Relaxed structures: Cu7In3 with Zn on 6 of 28 Cu sites and Bi on 2 of 12 In sites

The cell and atoms relaxed within their starting symmetry. The learned potential PET-MAD chose the sites of any additives.

The crystal (Bi2Cu22In10Zn6), relaxed in r2SCAN:
{"group": "P-1", "cell": {"a": 6.823, "b": 9.207, "c": 10.255, "alpha": 105.86, "beta": 97.14, "gamma": 91.45}, "sites": [["Bi", "2i", 0.3518, 0.8423, 0.9039], ["Cu", "1a", 0, 0, 0], ["Cu", "1b", 0, 0, 0.5], ["Cu", "2i", 0.1362, 0.2427, 0.7125], ["Cu", "2i", 0.145, 0.5364, 0.687], ["Cu", "2i", 0.1563, 0.5745, 0.2306], ["Cu", "2i", 0.2343, 0.4511, 0.4385], ["Cu", "2i", 0.249, 0.8583, 0.3472], ["Cu", "2i", 0.2685, 0.1704, 0.9383], ["Cu", "2i", 0.2779, 0.1536, 0.416], ["Cu", "2i", 0.3223, 0.0022, 0.1741], ["Cu", "2i", 0.4432, 0.7108, 0.133], ["Cu", "2i", 0.4557, 0.4216, 0.1338], ["In", "2i", 0.0731, 0.7157, 0.5122], ["In", "2i", 0.137, 0.2695, 0.1869], ["In", "2i", 0.2097, 0.4767, 0.9376], ["In", "2i", 0.3827, 0.0126, 0.6317], ["In", "2i", 0.4708, 0.3582, 0.6315], ["Zn", "2i", 0.0196, 0.9906, 0.7452], ["Zn", "2i", 0.0846, 0.7659, 0.0975], ["Zn", "2i", 0.4559, 0.6725, 0.6376]]}
